Relaxed structures from a DFT study of interstitial O near the interface of amorphous HfO2 on amorphous In3GaZn2O8

They can include metastable forms and reference structures, such as a clean host or a free molecule. Learned potentials proposed many of the starting structures, and made any amorphous part.

A periodic cell (Ga10Hf40In30O161Zn20), relaxed in HSE06:
261
Lattice="11 0 0 0 11 0 0 0 26.6804" pbc="T T T"
O 4.341 5.785 0.328
In 1.715 9.243 0.267
O 5.039 0.037 0.532
O 3.475 8.29 0.715
Ga 0.825 4.082 0.755
O 10.498 5.396 0.917
In 9.632 1.832 0.958
Zn 5.05 1.894 1.111
O 0.409 7.782 1.117
O 7.024 5.319 1.423
Zn 6.895 7.402 1.421
O 7.418 9.675 1.466
O 8.851 7.362 1.562
In 9.594 9.406 1.789
In 1.885 0.945 1.927
O 0.592 2.595 1.915
O 0.679 10.217 1.886
O 1.933 5.076 1.961
In 4.838 9.525 1.956
In 3.646 6.535 2.103
Zn 7.199 0.426 2.284
In 8.886 5.276 2.347
O 3.543 2.156 2.431
Zn 5.926 4.145 2.435
Ga 0.721 6.462 2.406
O 9.216 0.419 2.481
O 6.433 2.298 2.506
O 9.158 3.214 2.762
O 5.366 7.634 2.751
O 3.09 10.411 2.911
Zn 3.008 3.823 3.262
O 2.102 7.369 3.266
O 4.589 5.043 3.435
O 5.745 10.718 3.534
O 10.474 5.982 3.655
In 1.496 9.261 3.679
Zn 4.181 0.846 3.844
O 10.224 9.102 3.876
Zn 7.749 2.449 3.967
In 10.978 3.343 4.001
O 7.87 5.631 4.23
O 0.617 1.27 4.301
In 9.892 0.115 4.525
O 1.82 3.999 4.735
In 5.735 6.588 4.654
In 9.199 7.392 4.659
O 7.963 0.689 4.935
O 7.245 8.105 4.855
In 6.594 9.943 5.305
O 3.417 1.313 5.496
O 9.76 3.669 5.626
O 3.788 6.912 5.642
O 7.024 3.1 5.675
O 1.798 9.323 5.726
Ga 8.054 4.659 5.843
In 1.471 1.072 6.237
In 2.56 5.27 6.193
O 6.29 5.527 6.343
O 4.694 9.711 6.285
O 10.582 0.004 6.53
O 9.862 7.905 6.541
Ga 3.306 8.473 6.48
Ga 4.212 0.398 6.895
In 7.566 1.426 6.948
Zn 5.472 3.591 6.856
Zn 0.271 9.152 6.966
O 7.408 10.358 7.183
O 5.514 1.56 7.404
O 8.777 5.3 7.44
O 3.806 4.272 7.453
O 0.976 5.491 7.456
In 10.531 3.951 7.649
O 2.688 0.261 7.893
O 0.785 2.219 7.88
Ga 9.115 7.029 7.931
O 9.024 2.302 8.06
Zn 6.35 6.045 8.166
O 2.764 8.091 8.197
In 10.214 0.546 8.575
O 7.51 7.551 8.738
O 6.304 4.071 8.793
Zn 1.436 6.696 8.947
O 0.428 9.747 8.852
In 7.016 9.663 9.069
Zn 2.102 1.891 9.259
O 10.371 7.003 9.278
Zn 5.35 1.263 9.434
In 4.275 4.453 9.498
In 2.555 9.746 9.495
O 4.955 10.273 9.52
O 7.246 1.195 9.696
In 7.983 3.33 9.74
O 3.908 2.457 9.822
O 9.996 4.223 9.767
O 5.25 6.417 9.819
O 9 10.018 9.754
O 2.632 5.621 10.2
Ga 10.47 8.771 10.245
O 10.328 1.181 10.517
O 2.252 0.43 10.698
O 1.335 7.987 10.654
Ga 9.758 5.877 10.761
In 6.986 7.057 10.983
O 1.586 3.006 11.107
O 7.966 5.257 11.149
In 3.738 7.132 11.101
O 6.673 9.102 11.187
In 8.404 0.576 11.315
O 9.14 7.633 11.328
Ga 5.097 9.997 11.484
In 10.574 3.014 11.56
O 3.502 9.091 11.567
O 5.178 0.894 11.728
Zn 0.668 0.349 11.77
O 8.511 2.725 11.754
In 3.339 2.003 11.861
O 10.843 9.622 12.035
O 3.999 4.087 12.107
In 1.979 4.809 12.077
O 10.839 5.222 12.155
O 6.335 1.248 12.465
O 5.383 6.778 12.535
In 1.378 8.327 12.743
Zn 8.004 4.202 12.9
O 10.886 1.516 13.125
O 2.606 6.582 13.135
In 9.184 8.734 13.102
O 8.367 10.694 13.19
Ga 4.931 5.123 13.277
O 2.668 1.061 13.58
O 5.272 9.999 13.564
O 6.365 4.157 13.824
O 10.756 7.482 13.848
O 1.229 3.93 13.937
Zn 5.875 8.127 13.934
O 7.724 7.755 14.107
Zn 3.417 10.413 14.323
Hf 6.506 0.426 14.378
O 9.175 4.607 14.411
Hf 10.971 5.568 14.363
Zn 9.799 0.633 14.594
O 2.289 8.793 14.608
Hf 1.179 2.027 14.696
O 4.308 5.326 15.026
O 5.262 1.917 15.157
Hf 3.143 7.031 15.341
O 0.507 10.946 15.386
O 8.156 0.415 15.535
O 10.421 2.431 15.63
Zn 8.27 6.707 15.569
O 4.915 8.031 15.635
Hf 5.817 3.909 15.787
O 1.492 5.934 15.795
O 2.466 2.373 16.241
O 10.015 5.953 16.241
O 5.846 10.74 16.23
O 3.133 10.726 16.285
O 7.494 2.812 16.406
Hf 9.269 3.862 16.423
O 6.951 5.453 16.408
Hf 1.393 9.753 16.687
Hf 4.352 1.209 16.873
O 7.665 7.935 17.087
O 2.49 7.848 17.237
Hf 5.835 8.917 17.215
Hf 7.83 0.951 17.414
O 4.647 3.413 17.363
O 10.81 8.298 17.39
O 0.17 4.119 17.583
Hf 0.656 6.417 17.62
O 9.503 10.702 17.741
Hf 2.059 3.33 17.915
O 8.667 4.669 18.214
O 9.288 2.107 18.27
O 5.957 1.28 18.351
Hf 7.113 6.019 18.367
O 5.313 7.385 18.433
Hf 9.067 8.818 18.367
O 4.514 9.897 18.544
O 7.24 10.031 18.542
O 1.319 10.688 18.488
O 3.385 1.891 18.696
O 2.198 5.211 18.702
O 0.93 2.16 19.14
Hf 10.529 0.586 19.261
O 6.005 4.814 19.345
Hf 10.093 3.707 19.436
Hf 3.652 8.162 19.422
Hf 5.259 3.006 19.465
O 10.715 5.901 19.503
O 8.367 7.2 19.517
O 1.549 7.752 19.772
O 10.047 9.486 20.029
Hf 5.907 10.698 20.045
Hf 2.525 0.693 20.113
O 6.852 2.455 20.52
Hf 1.558 5.806 20.632
O 4.538 1.046 20.745
O 9.863 1.97 20.719
O 8.741 4.517 20.729
O 3.656 6.561 20.664
O 2.745 9.737 20.771
O 5.087 9.026 20.922
O 0.665 0.204 21.023
O 0.514 4.022 21.04
Hf 9.328 6.356 21.147
O 4.318 3.697 21.164
Hf 0.733 9.09 21.21
O 7.336 10.643 21.393
O 2.324 1.946 21.733
O 0.133 6.997 21.887
Hf 7.514 3.506 22.003
Hf 0.344 2.176 22.092
O 8.069 7.615 22.11
Hf 4.409 5.501 22.244
O 6.427 5.22 22.396
O 2.276 5.651 22.537
Hf 3.918 9.154 22.618
Hf 4.175 2.162 22.67
Hf 8.234 9.529 22.669
O 1.984 8.572 22.842
O 10.248 9.412 22.812
O 4.217 0.051 23.133
O 8.871 5.364 23.077
O 6.213 2.375 23.263
O 8.91 2.629 23.289
O 4.811 7.382 23.283
O 4.049 4.058 23.647
O 0.609 0.696 23.729
O 0.438 3.271 23.828
Hf 7.279 6.593 23.805
Hf 1.361 6.873 23.825
O 7.299 8.654 24.266
O 8.63 10.921 24.251
O 3.221 1.842 24.576
Hf 9.723 4.228 24.563
Hf 7.55 1.709 24.676
Hf 10.526 10.264 24.697
O 6.146 0.205 24.945
O 10.947 5.923 24.914
O 3.764 9.215 24.854
O 5.77 5.814 25.006
O 2.82 6.314 25.047
O 0.598 8.519 25.245
Hf 4.136 0.132 25.275
Hf 1.176 1.915 25.268
O 8.043 3.513 25.492
O 8.432 6.246 25.478
Hf 3.848 4.347 25.612
Hf 4.501 7.4 25.591
Hf 7.306 9.902 26.072
O 10.852 0.589 26.199
O 10.596 3.132 26.211
O 9.308 9.162 26.218
O 2.163 3.522 26.29
Zn 6.76 4.689 26.305
O 5.266 3.202 26.414
Hf 10.034 7.122 26.365
O 2.377 0.298 26.506
O 6.051 8.314 26.55
O 7.957 0.969 26.63

A periodic cell (Ga10Hf40In30O161Zn20), relaxed in HSE06:
261
Lattice="11 0 0 0 11 0 0 0 26.6804" pbc="T T T"
O 4.342 5.787 0.322
In 1.719 9.247 0.263
O 5.05 0.036 0.525
O 3.478 8.292 0.709
Ga 0.828 4.086 0.752
O 10.503 5.4 0.912
In 9.63 1.835 0.957
Zn 5.069 1.894 1.112
O 0.414 7.784 1.108
O 7.033 5.319 1.424
Zn 6.904 7.405 1.423
O 7.425 9.68 1.468
O 8.857 7.365 1.561
In 9.604 9.408 1.791
In 1.895 0.942 1.93
O 0.606 2.597 1.913
In 4.847 9.525 1.949
O 0.689 10.215 1.887
O 1.939 5.076 1.961
In 3.656 6.535 2.1
Zn 7.213 0.424 2.298
In 8.898 5.27 2.347
O 3.557 2.149 2.431
Zn 5.951 4.141 2.448
Ga 0.73 6.468 2.4
O 9.23 0.417 2.481
O 6.445 2.294 2.518
O 9.165 3.205 2.753
O 5.372 7.634 2.751
O 3.101 10.408 2.91
Zn 3.025 3.824 3.249
O 2.114 7.371 3.26
O 4.602 5.041 3.43
O 5.754 10.714 3.533
O 10.484 5.989 3.645
In 1.511 9.261 3.686
Zn 4.191 0.841 3.847
O 10.24 9.102 3.88
Zn 7.768 2.435 3.985
In 0.008 3.324 3.982
O 7.88 5.612 4.229
O 0.647 1.253 4.302
In 9.911 0.113 4.53
O 1.851 3.974 4.736
In 5.752 6.576 4.651
In 9.213 7.386 4.653
O 7.26 8.093 4.838
O 7.985 0.679 4.945
In 6.61 9.934 5.29
O 3.44 1.264 5.514
O 9.802 3.683 5.595
O 7.062 3.072 5.704
O 3.806 6.883 5.66
O 1.815 9.298 5.736
Ga 8.079 4.634 5.84
In 1.507 1.057 6.25
In 2.595 5.232 6.202
O 6.299 5.5 6.33
O 4.717 9.666 6.296
O 9.88 7.874 6.541
Ga 3.315 8.443 6.495
O 10.624 10.99 6.53
Ga 4.236 0.348 6.917
Zn 5.49 3.558 6.863
In 7.597 1.391 7.004
Zn 0.282 9.131 6.971
O 7.448 10.312 7.153
O 5.525 1.538 7.382
O 0.997 5.477 7.441
O 3.816 4.225 7.486
O 8.799 5.245 7.452
In 10.584 3.926 7.623
O 2.721 0.231 7.93
O 0.864 2.206 7.908
Ga 9.143 6.973 7.92
O 9.131 2.317 7.99
Zn 6.319 6.016 8.149
O 2.76 8.072 8.215
In 10.272 0.559 8.564
O 7.526 7.477 8.715
O 6.308 4.06 8.791
Zn 1.439 6.677 8.941
O 0.436 9.736 8.862
In 7.045 9.557 9.01
Zn 2.152 1.862 9.325
O 10.394 6.98 9.272
Zn 5.437 1.251 9.411
O 7.365 1.254 9.486
In 4.278 4.419 9.533
In 2.553 9.727 9.521
O 5.067 10.27 9.471
In 8.031 3.355 9.676
O 8.998 10 9.726
O 10.031 4.208 9.776
O 5.229 6.376 9.818
O 3.991 2.405 9.919
O 2.604 5.602 10.203
Ga 10.463 8.762 10.249
O 10.351 1.157 10.518
O 1.295 8.003 10.701
O 2.302 0.41 10.754
Ga 9.778 5.869 10.766
In 6.969 6.972 10.968
In 3.716 7.1 11.123
O 6.706 8.985 11.149
In 8.38 0.56 11.194
O 1.606 2.95 11.164
O 7.991 5.218 11.153
O 9.153 7.616 11.314
Ga 5.173 9.948 11.43
O 3.557 9.081 11.454
O 5.813 0.738 11.553
In 10.556 2.987 11.558
O 8.445 2.671 11.718
Zn 0.698 0.358 11.811
In 3.445 1.99 11.933
O 3.993 4.125 12.099
In 1.965 4.781 12.088
O 10.77 9.659 12.066
O 10.832 5.195 12.164
O 5.37 6.762 12.542
O 5.489 1.516 12.718
In 1.271 8.3 12.774
Zn 7.981 4.141 12.902
In 9.074 8.791 13.046
O 10.83 1.518 13.143
O 2.567 6.59 13.133
O 8.104 10.745 13.072
Ga 4.926 5.119 13.298
O 5.193 9.977 13.519
O 2.615 1.036 13.573
O 10.651 7.474 13.841
O 6.359 4.168 13.862
Zn 5.83 8.127 13.924
O 1.218 3.932 13.955
O 7.684 7.817 14.132
Hf 6.395 0.436 14.319
Zn 3.365 10.39 14.312
O 9.156 4.585 14.404
Hf 10.932 5.569 14.358
Zn 9.764 0.716 14.64
O 2.225 8.789 14.6
Hf 1.161 2.036 14.7
O 4.276 5.332 15.034
O 5.229 1.957 15.223
Hf 3.107 7.036 15.337
O 0.47 10.961 15.39
O 8.096 0.482 15.469
Zn 8.252 6.742 15.567
O 4.874 8.042 15.628
O 10.412 2.45 15.651
Hf 5.783 3.932 15.825
O 1.454 5.947 15.787
O 2.443 2.364 16.248
O 9.979 5.963 16.233
O 5.819 10.741 16.174
O 3.105 10.715 16.273
O 7.467 2.854 16.436
Hf 9.247 3.885 16.433
O 6.93 5.485 16.414
Hf 1.353 9.764 16.687
Hf 4.307 1.205 16.882
O 7.641 7.957 17.087
O 2.455 7.855 17.229
Hf 5.81 8.933 17.198
Hf 7.805 0.976 17.376
O 4.577 3.462 17.39
O 10.781 8.31 17.388
O 0.16 4.145 17.582
Hf 0.633 6.429 17.618
O 9.48 10.725 17.711
Hf 2.058 3.352 17.914
O 8.657 4.699 18.22
O 5.934 1.301 18.326
O 9.266 2.127 18.257
Hf 7.099 6.044 18.37
O 5.293 7.406 18.425
Hf 9.042 8.845 18.362
O 4.496 9.923 18.524
O 7.216 10.059 18.52
O 1.295 10.707 18.482
O 3.364 1.897 18.699
O 2.18 5.236 18.701
O 0.913 2.183 19.133
Hf 10.506 0.608 19.246
O 5.998 4.827 19.345
Hf 10.084 3.724 19.433
Hf 3.636 8.183 19.42
Hf 5.24 3.023 19.462
O 10.7 5.918 19.505
O 8.356 7.226 19.517
O 1.533 7.772 19.771
O 10.03 9.518 20.015
Hf 5.894 10.721 20.033
Hf 2.502 0.711 20.117
O 6.835 2.458 20.512
Hf 1.545 5.826 20.631
O 4.523 1.062 20.74
O 9.845 1.989 20.71
O 8.729 4.531 20.727
O 3.645 6.583 20.661
O 2.727 9.757 20.767
O 5.068 9.047 20.905
O 0.643 0.225 21.017
O 0.5 4.038 21.041
Hf 9.317 6.369 21.146
O 4.301 3.712 21.158
Hf 0.715 9.11 21.206
O 7.318 10.646 21.386
O 2.307 1.961 21.736
O 0.121 7.014 21.885
Hf 7.505 3.511 21.993
Hf 0.324 2.19 22.09
O 8.057 7.627 22.109
Hf 4.402 5.516 22.239
O 6.42 5.226 22.392
O 2.269 5.665 22.533
Hf 3.908 9.165 22.613
Hf 4.164 2.174 22.667
Hf 8.22 9.542 22.67
O 1.974 8.588 22.835
O 10.234 9.424 22.805
O 4.209 0.062 23.128
O 8.868 5.377 23.075
O 6.205 2.383 23.257
O 8.905 2.639 23.282
O 4.807 7.394 23.274
O 4.044 4.071 23.641
O 0.6 0.707 23.726
O 0.431 3.281 23.828
Hf 7.277 6.6 23.803
Hf 1.357 6.887 23.825
O 8.624 10.932 24.248
O 7.292 8.662 24.268
O 3.219 1.852 24.573
Hf 9.718 4.24 24.562
Hf 7.544 1.719 24.672
Hf 10.52 10.272 24.695
O 3.763 9.224 24.848
O 6.143 0.212 24.937
O 10.944 5.933 24.91
O 5.767 5.822 25.001
O 2.818 6.326 25.043
O 0.596 8.53 25.239
Hf 4.135 0.141 25.271
Hf 1.172 1.922 25.265
O 8.038 3.522 25.487
O 8.43 6.25 25.477
Hf 3.85 4.351 25.609
Hf 4.5 7.409 25.589
Hf 7.301 9.912 26.076
O 10.852 0.593 26.198
O 10.594 3.136 26.211
O 9.304 9.169 26.215
O 2.162 3.53 26.283
Zn 6.757 4.698 26.306
O 5.267 3.201 26.407
Hf 10.032 7.129 26.364
O 2.38 0.305 26.503
O 7.955 0.977 26.626
O 6.051 8.319 26.555

A periodic cell (Ga10Hf40In30O161Zn20, charge -1, net moment 1 μB), relaxed in HSE06:
261
Lattice="11 0 0 0 11 0 0 0 26.6804" pbc="T T T"
O 4.339 5.779 0.316
In 1.717 9.242 0.256
O 5.034 0.036 0.527
Ga 0.835 4.078 0.746
O 3.476 8.288 0.71
O 10.508 5.395 0.913
In 9.639 1.827 0.954
Zn 5.064 1.894 1.102
O 0.407 7.786 1.109
O 7.031 5.315 1.426
Zn 6.904 7.404 1.413
O 7.427 9.669 1.458
O 8.858 7.358 1.56
In 9.608 9.4 1.789
In 1.901 0.942 1.929
O 0.603 2.592 1.908
In 4.848 9.524 1.949
O 0.698 10.214 1.89
O 1.939 5.068 1.96
In 3.66 6.528 2.094
Zn 7.215 0.422 2.275
O 3.557 2.157 2.426
Zn 5.943 4.139 2.446
In 8.897 5.277 2.35
Ga 0.731 6.463 2.393
O 9.232 0.413 2.48
O 6.444 2.294 2.512
O 5.375 7.632 2.745
O 9.169 3.213 2.764
O 3.107 10.411 2.918
Zn 3.024 3.822 3.268
O 2.117 7.365 3.251
O 4.603 5.044 3.434
O 5.768 10.715 3.529
O 10.49 5.989 3.648
In 1.52 9.254 3.69
Zn 4.208 0.847 3.841
O 10.246 9.106 3.877
Zn 7.764 2.441 3.982
In 0.001 3.353 3.994
O 7.89 5.635 4.233
O 0.647 1.284 4.302
In 9.925 0.121 4.53
O 1.846 3.999 4.749
In 5.756 6.595 4.654
In 9.222 7.396 4.67
O 7.266 8.115 4.835
O 7.997 0.69 4.952
In 6.615 9.95 5.308
O 3.461 1.324 5.493
O 9.802 3.701 5.622
O 7.064 3.1 5.692
O 3.819 6.919 5.656
O 1.822 9.277 5.734
Ga 8.079 4.664 5.852
In 1.518 1.128 6.245
In 2.595 5.276 6.209
O 6.31 5.534 6.34
O 4.715 9.718 6.292
O 10.646 0.016 6.524
O 9.879 7.92 6.548
Ga 3.335 8.473 6.513
Ga 4.243 0.409 6.91
Zn 5.495 3.598 6.874
In 7.594 1.418 6.992
Zn 0.307 9.152 6.985
O 7.412 10.35 7.185
O 5.537 1.583 7.399
O 8.807 5.311 7.443
O 3.824 4.279 7.482
O 1.01 5.534 7.458
In 10.58 3.982 7.642
O 2.708 0.28 7.879
O 0.853 2.264 7.897
Ga 9.128 7.046 7.944
O 9.09 2.318 8.04
Zn 6.343 6.073 8.164
O 2.819 8.107 8.245
In 10.303 0.563 8.556
O 7.518 7.559 8.722
O 6.32 4.092 8.773
O 0.486 9.748 8.864
Zn 1.451 6.715 8.984
In 7.007 9.661 9.078
O 10.39 7.025 9.285
Zn 2.12 1.957 9.357
Zn 5.405 1.315 9.454
In 4.292 4.478 9.538
In 2.628 9.808 9.51
O 4.97 10.382 9.535
O 7.292 1.207 9.618
In 8.026 3.403 9.674
O 9.037 10.025 9.701
O 10.049 4.261 9.752
O 5.253 6.418 9.816
O 3.98 2.479 9.88
O 2.641 5.639 10.243
Ga 10.502 8.794 10.265
O 10.433 1.18 10.494
O 2.309 0.47 10.713
O 1.323 7.987 10.711
Ga 9.771 5.913 10.786
In 6.984 7.052 11.02
O 7.991 5.267 11.131
In 3.732 7.209 11.069
O 6.603 9.073 11.119
In 8.499 0.576 11.191
O 1.649 2.981 11.155
O 9.155 7.674 11.334
In 10.613 3.039 11.514
O 3.531 9.166 11.525
Ga 5.135 10.142 11.547
O 8.517 2.71 11.612
Zn 0.766 0.384 11.843
In 3.553 1.939 11.931
O 5.414 0.916 12.114
O 4.014 4.088 12.15
In 2.006 4.782 12.129
O 10.837 9.677 12.072
O 10.855 5.228 12.157
O 5.33 6.84 12.515
In 1.338 8.315 12.788
Zn 7.975 4.061 12.933
O 8.105 10.663 12.97
O 10.813 1.56 13.105
In 9.15 8.803 13.109
O 2.605 6.592 13.187
Ga 4.853 5.226 13.294
O 2.572 1.004 13.539
O 5.209 9.936 13.62
O 7.733 2.13 13.835
O 6.343 4.385 13.821
O 10.71 7.489 13.861
Zn 5.866 8.136 13.937
O 1.188 3.929 13.964
O 7.71 7.745 14.061
Hf 6.448 0.487 14.239
Zn 3.395 10.403 14.332
Zn 9.443 1.095 14.433
O 9.141 4.673 14.416
Hf 10.952 5.563 14.373
Hf 1.123 1.958 14.716
O 2.226 8.797 14.674
O 5.154 1.954 15.074
O 4.263 5.332 15.073
O 0.545 0.04 15.435
Hf 3.125 7.032 15.387
O 8.129 0.157 15.478
Zn 8.249 6.676 15.505
O 10.352 2.479 15.623
O 4.903 8.024 15.643
Hf 5.804 3.888 15.715
O 1.463 5.949 15.827
O 2.432 2.393 16.228
O 5.858 10.822 16.212
O 7.469 2.721 16.324
O 9.986 5.956 16.279
O 3.145 10.729 16.302
Hf 9.187 3.895 16.43
O 7.012 5.371 16.404
Hf 1.368 9.79 16.654
Hf 4.354 1.237 16.843
O 7.639 7.912 17.057
Hf 5.825 8.949 17.181
Hf 7.806 0.853 17.311
O 4.692 3.405 17.343
O 2.538 7.829 17.308
O 10.818 8.292 17.377
O 0.114 4.099 17.593
Hf 0.623 6.407 17.636
O 9.507 10.659 17.714
Hf 1.997 3.314 17.908
O 5.953 1.269 18.346
O 9.241 2.051 18.265
O 8.609 4.619 18.25
Hf 7.069 6.022 18.345
Hf 9.056 8.787 18.326
O 5.314 7.391 18.401
O 4.511 9.884 18.535
O 7.234 10.012 18.512
O 1.304 10.679 18.492
O 3.363 1.907 18.683
O 2.167 5.183 18.705
O 0.891 2.133 19.134
Hf 10.489 0.556 19.248
Hf 3.605 8.14 19.342
Hf 5.249 3.002 19.435
Hf 10.043 3.657 19.429
O 5.971 4.829 19.358
O 10.679 5.874 19.509
O 8.344 7.174 19.493
O 1.497 7.72 19.758
O 10.019 9.455 20.013
Hf 5.904 10.699 20.023
Hf 2.506 0.673 20.079
O 6.822 2.458 20.53
Hf 1.528 5.782 20.625
O 3.629 6.567 20.637
O 4.521 1.032 20.726
O 9.837 1.935 20.725
O 2.731 9.706 20.732
O 8.738 4.491 20.758
O 5.097 9.039 20.92
O 0.651 0.181 21.013
O 0.498 3.991 21.031
O 4.294 3.686 21.146
Hf 9.306 6.342 21.129
Hf 0.715 9.072 21.186
O 7.347 10.65 21.368
O 2.311 1.921 21.715
O 0.108 6.976 21.889
Hf 7.486 3.498 22.007
Hf 0.335 2.154 22.071
O 8.051 7.612 22.096
Hf 4.394 5.493 22.201
O 6.41 5.219 22.388
O 2.267 5.641 22.525
Hf 4.159 2.15 22.643
Hf 3.914 9.143 22.576
Hf 8.221 9.528 22.65
O 1.972 8.561 22.818
O 10.232 9.405 22.804
O 4.211 0.038 23.119
O 8.853 5.366 23.089
O 6.194 2.365 23.273
O 8.888 2.623 23.294
O 4.795 7.372 23.27
O 4.041 4.056 23.625
O 0.606 0.682 23.724
O 0.424 3.252 23.815
Hf 7.267 6.593 23.795
Hf 1.353 6.869 23.808
O 8.618 10.916 24.248
O 7.287 8.654 24.255
Hf 9.719 4.216 24.549
O 3.213 1.833 24.558
Hf 7.538 1.71 24.68
Hf 10.517 10.255 24.684
O 3.751 9.209 24.846
O 6.141 0.197 24.944
O 10.938 5.916 24.904
O 5.764 5.809 25
O 2.812 6.31 25.039
O 0.594 8.514 25.235
Hf 4.131 0.123 25.257
Hf 1.173 1.907 25.257
O 8.046 3.512 25.5
O 8.416 6.263 25.484
Hf 3.855 4.343 25.59
Hf 4.492 7.398 25.576
Hf 7.306 9.893 26.062
O 10.847 0.582 26.191
O 10.6 3.128 26.207
O 9.307 9.157 26.212
O 2.167 3.52 26.272
Zn 6.763 4.697 26.304
O 5.271 3.195 26.396
Hf 10.032 7.116 26.355
O 2.377 0.298 26.499
O 6.047 8.311 26.544
O 7.953 0.966 26.634
